Relaxed structures: Pnma LaLuO3(100) on I-42d CuInSe2(110)

2 cells of LaLuO3(100) on 2 of CuInSe2(110), with [010] along [1-10]; the film is strained by +0.5% and −1.4% in the plane and +0.5% along its normal. The learned potential PET-MAD placed the film on the substrate, for up to three pairs of terminations. DFT then relaxed up to 6 Å on each side of the interface, with the rest of the substrate held and the rest of the film rigid, and the same atoms of each slab alone.

The interface (22 Cu, 22 In, 28 La, 28 Lu, 84 O and 44 Se atoms), relaxed in r2SCAN+rVV10:
228
Lattice="4.7131 6.689 0 -9.4933 6.689 0 0 0 56" pbc="T T F"
Se -6.941 7.616 6.949
Se 0.162 7.616 6.949
Se -2.388 4.078 7.116
Se -4.778 10.767 7.116
In -9.012 6.515 7.82
In -1.908 6.515 7.82
Cu -6.826 9.763 7.837
Cu 0.277 9.763 7.837
Cu -6.184 6.815 9.058
Cu 0.919 6.815 9.058
Se -5.91 4.343 9.161
Se 1.193 4.343 9.161
In -1.187 3.265 9.263
In -3.577 9.954 9.263
Se -3.761 7.378 9.393
Se 3.342 7.378 9.393
Se -7.209 7.451 11.162
Se -0.106 7.451 11.162
In -4.744 3.377 11.285
In 2.359 3.377 11.285
Cu -2.399 6.683 11.269
Cu 4.705 6.683 11.269
Se -2.302 4.273 11.419
Se -4.692 10.962 11.419
Se -1.115 0.937 13.21
Se -3.506 7.626 13.21
Cu -1.195 3.345 13.333
In -5.942 6.689 13.333
In 1.161 6.689 13.333
Cu -3.585 10.034 13.333
Se 1.099 4.08 13.457
Se -1.291 10.769 13.457
Se -2.453 4.08 15.255
Se -4.843 10.769 15.255
In 0 0 15.379
Cu -4.747 3.344 15.379
Cu 2.357 3.344 15.379
In -2.39 6.689 15.379
Se -7.057 7.626 15.503
Se 0.046 7.626 15.503
Se -5.862 4.282 17.301
Se 1.241 4.282 17.301
In -1.195 3.345 17.425
Cu -5.942 6.689 17.425
Cu 1.161 6.689 17.425
In -3.585 10.034 17.425
Se -3.648 7.424 17.548
Se 3.455 7.424 17.548
Se -7.199 7.424 19.347
Se -0.096 7.424 19.347
Cu 0 0 19.47
In -4.747 3.344 19.47
In 2.357 3.344 19.47
Cu -2.39 6.689 19.47
Se -2.31 4.282 19.594
Se -4.701 10.971 19.594
Se -1.115 0.937 21.392
Se -3.506 7.626 21.392
Cu -1.195 3.345 21.516
In -5.942 6.689 21.516
In 1.161 6.689 21.516
Cu -3.585 10.034 21.516
Se 1.099 4.08 21.64
Se -1.291 10.769 21.64
Se -2.471 4.068 23.422
Se -4.895 10.771 23.376
In -9.484 6.695 23.575
In -2.395 6.68 23.579
Cu -7.165 9.989 23.556
Cu -0.044 10.04 23.562
Se -7.034 7.609 23.72
Se 0.041 7.645 23.675
Se -5.918 4.383 25.408
Se 1.172 4.36 25.383
In -3.574 9.965 25.451
In -1.201 3.284 25.553
Cu 1.202 6.779 25.591
Cu -5.909 6.805 25.724
Se -3.565 7.385 25.81
Se 3.525 7.388 25.795
In 2.356 3.39 27.434
In -0.193 9.865 27.425
Se 0.112 7.342 27.65
Se -4.65 10.893 27.611
Se -2.393 4.176 27.727
Cu -9.376 6.631 27.778
Cu -2.201 6.662 27.805
Se -7.062 7.483 27.753
O 1.603 4.04 29.266
O -1.019 10.404 29.26
O 3.751 7.045 29.397
O -3.151 7.351 29.402
La 0.927 1.685 30.34
Lu -0.052 5.023 30.277
La -3.768 5.108 30.339
Lu -4.828 8.344 30.268
Lu 2.219 8.256 30.254
Lu -2.53 11.587 30.281
O -0.911 3.048 30.597
La 3.434 5.043 30.636
O -5.66 6.35 30.632
La -1.351 8.301 30.619
O -4.211 10.341 30.599
O 0.578 6.992 30.705
O -3.635 3.025 31.472
O -1.789 5.624 31.49
O -8.393 6.325 31.493
O -6.568 8.925 31.495
O 1.059 4.643 32.04
O -1.826 10.634 32.033
O 2.942 7.369 32.08
O -3.74 7.993 32.089
La -1.412 3.367 32.96
La -6.147 6.736 32.972
O -0.858 7.99 33.032
O -5.593 11.338 33.029
Lu 2.23 3.329 33.297
Lu -2.519 6.671 33.314
Lu 4.58 6.662 33.32
Lu -0.171 10.002 33.291
O 0.517 2.024 33.432
O -4.234 5.364 33.418
La 1.049 6.667 33.388
La -3.707 9.987 33.414
O -3.16 2.7 34.428
O -1.388 5.235 34.448
O -7.897 6.071 34.45
O -6.107 8.602 34.439
O 1.574 4.362 35.079
O 3.376 6.917 35.077
O -3.173 7.707 35.079
O -1.37 10.262 35.077
La 1.082 1.627 35.935
La -3.664 4.972 35.935
O 0.454 7.072 35.95
O -4.292 10.416 35.95
Lu -0.165 5.006 36.239
Lu -4.912 8.351 36.239
Lu 2.19 8.351 36.238
Lu -2.557 11.695 36.238
O -0.789 2.941 36.527
La 3.332 5.043 36.537
O -5.536 6.286 36.527
La -1.415 8.388 36.537
O -3.714 3.098 37.392
O -1.907 5.656 37.391
O -8.46 6.442 37.392
O -6.654 9.001 37.391
O 1.016 4.768 38.075
O 2.821 7.324 38.073
O -3.731 8.113 38.075
O -1.925 10.669 38.073
La -1.399 3.373 38.93
La -6.146 6.717 38.93
O -0.806 7.961 38.939
O -5.552 11.305 38.939
Lu 2.208 3.334 39.228
Lu -2.538 6.679 39.228
Lu 4.565 6.681 39.227
Lu -0.182 10.025 39.227
O 0.47 2.058 39.517
O -4.276 5.402 39.517
La 1.068 6.642 39.529
La -3.679 9.986 39.529
O -3.156 2.696 40.389
O -1.351 5.243 40.387
O -7.903 6.04 40.389
O -6.098 8.588 40.387
O 1.574 4.362 41.062
O 3.376 6.917 41.06
O -3.173 7.707 41.062
O -1.37 10.262 41.06
La 1.082 1.627 41.918
La -3.664 4.972 41.918
O 0.454 7.072 41.933
O -4.292 10.416 41.933
Lu -0.165 5.006 42.222
Lu -4.912 8.351 42.222
Lu 2.19 8.351 42.221
Lu -2.557 11.695 42.221
O -0.789 2.941 42.511
La 3.332 5.043 42.52
O -5.536 6.286 42.511
La -1.415 8.388 42.52
O -3.714 3.098 43.375
O -1.907 5.656 43.374
O -8.46 6.442 43.375
O -6.654 9.001 43.374
O 1.016 4.768 44.058
O 2.821 7.324 44.057
O -3.731 8.113 44.058
O -1.925 10.669 44.057
La -1.395 3.376 44.877
La -6.142 6.72 44.877
O -0.819 7.976 44.974
O -5.565 11.32 44.974
Lu 2.18 3.351 45.242
Lu -2.566 6.696 45.242
Lu 4.544 6.707 45.242
Lu -0.202 10.051 45.242
O 0.453 2.075 45.546
O -4.293 5.419 45.546
La 1.103 6.622 45.564
La -3.643 9.967 45.564
O -3.136 2.674 46.325
O -1.322 5.25 46.326
O -7.882 6.019 46.325
O -6.069 8.594 46.326
O 1.508 4.477 47.02
O 3.259 6.962 47.021
O -3.238 7.821 47.02
O -1.487 10.306 47.021
La 0.991 1.695 48.048
La -3.755 5.04 48.048
O 0.555 7.007 47.991
O -4.192 10.352 47.991
Lu -2.592 1.841 48.156
Lu -0.352 5.021 48.155
Lu -7.339 5.185 48.156
Lu -5.098 8.366 48.155
La 3.449 4.969 48.43
La -1.298 8.314 48.43
O -0.828 2.977 48.551
O -5.575 6.321 48.551
O -4.154 2.983 49.063
O -1.955 6.105 49.062
O -8.901 6.327 49.063
O -6.702 9.449 49.062

The strained slab of Pnma LaLuO3(100) alone (28 La, 28 Lu and 84 O atoms), relaxed in r2SCAN+rVV10:
140
Lattice="4.7131 6.689 0 -9.4933 6.689 0 0 0 33.6" pbc="T T F"
O 1.605 3.916 7.004
O 3.807 7.041 7.004
O -3.142 7.261 7.004
O -0.94 10.386 7.004
O 0.508 7.027 7.498
O -4.238 10.371 7.498
La 0.957 1.706 7.664
La -3.79 5.05 7.665
Lu 0.014 4.994 7.897
Lu 2.256 8.177 7.897
Lu -4.733 8.338 7.897
Lu -2.49 11.521 7.897
O -0.942 3.044 8.004
La 3.422 4.974 8.003
O -5.689 6.388 8.004
La -1.325 8.319 8.003
O -3.604 3.022 9.032
O -1.818 5.557 9.032
O -8.351 6.367 9.032
O -6.564 8.902 9.032
O 0.989 4.75 9.704
O 2.814 7.339 9.704
O -3.757 8.094 9.704
O -1.932 10.684 9.704
La -1.446 3.399 10.489
La -6.192 6.744 10.489
O -0.803 7.95 10.504
O -5.549 11.295 10.504
Lu 2.226 3.328 10.799
Lu -2.52 6.672 10.799
Lu 4.57 6.653 10.799
Lu -0.177 9.998 10.799
O 0.484 2.038 10.985
O -4.263 5.383 10.985
La 1.051 6.644 11.143
La -3.696 9.989 11.143
O -3.182 2.722 12.008
O -1.392 5.263 12.008
O -7.929 6.066 12.008
O -6.138 8.607 12.008
O 1.568 4.361 12.643
O 3.37 6.916 12.64
O -3.178 7.706 12.643
O -1.376 10.261 12.64
La 1.077 1.626 13.498
La -3.67 4.971 13.498
O 0.449 7.07 13.513
O -4.298 10.415 13.513
Lu -0.171 5.005 13.802
Lu -4.918 8.349 13.802
Lu 2.184 8.35 13.802
Lu -2.562 11.694 13.802
O -0.795 2.94 14.091
La 3.326 5.042 14.101
O -5.541 6.284 14.091
La -1.42 8.387 14.101
O -3.719 3.096 14.955
O -1.913 5.655 14.954
O -8.466 6.441 14.955
O -6.66 8.999 14.954
O 1.01 4.767 15.639
O 2.815 7.323 15.637
O -3.737 8.111 15.639
O -1.931 10.667 15.637
La -1.405 3.371 16.494
La -6.151 6.716 16.494
O -0.811 7.959 16.502
O -5.558 11.304 16.502
Lu 2.202 3.333 16.792
Lu -2.544 6.677 16.792
Lu 4.559 6.68 16.79
Lu -0.188 10.024 16.79
O 0.464 2.057 17.081
O -4.282 5.401 17.081
La 1.062 6.641 17.093
La -3.684 9.985 17.093
O -3.162 2.695 17.952
O -1.357 5.242 17.951
O -7.909 6.039 17.952
O -6.103 8.586 17.951
O 1.568 4.361 18.626
O 3.37 6.916 18.623
O -3.178 7.706 18.626
O -1.376 10.261 18.623
La 1.077 1.626 19.482
La -3.67 4.971 19.482
O 0.449 7.07 19.497
O -4.298 10.415 19.497
Lu -0.171 5.005 19.785
Lu -4.918 8.349 19.785
Lu 2.184 8.35 19.785
Lu -2.562 11.694 19.785
O -0.795 2.94 20.074
La 3.326 5.042 20.084
O -5.541 6.284 20.074
La -1.42 8.387 20.084
O -3.719 3.096 20.938
O -1.913 5.655 20.938
O -8.466 6.441 20.938
O -6.66 8.999 20.938
O 1.01 4.767 21.622
O 2.815 7.323 21.62
O -3.737 8.111 21.622
O -1.931 10.667 21.62
La -1.401 3.374 22.44
La -6.148 6.719 22.44
O -0.824 7.975 22.538
O -5.571 11.319 22.538
Lu 2.174 3.35 22.805
Lu -2.572 6.694 22.805
Lu 4.538 6.706 22.805
Lu -0.208 10.05 22.805
O 0.447 2.073 23.109
O -4.299 5.418 23.109
La 1.098 6.621 23.128
La -3.649 9.965 23.128
O -3.141 2.673 23.889
O -1.328 5.248 23.889
O -7.888 6.017 23.889
O -6.074 8.593 23.889
O 1.502 4.475 24.584
O 3.254 6.961 24.585
O -3.244 7.82 24.584
O -1.493 10.305 24.585
La 0.985 1.694 25.612
La -3.761 5.038 25.612
O 0.549 7.006 25.555
O -4.197 10.35 25.555
Lu -2.598 1.839 25.72
Lu -0.357 5.02 25.718
Lu -7.345 5.184 25.72
Lu -5.104 8.364 25.718
La 3.443 4.968 25.994
La -1.303 8.312 25.994
O -0.834 2.976 26.114
O -5.581 6.32 26.114
O -4.16 2.981 26.627
O -1.961 6.104 26.625
O -8.906 6.326 26.627
O -6.707 9.448 26.625
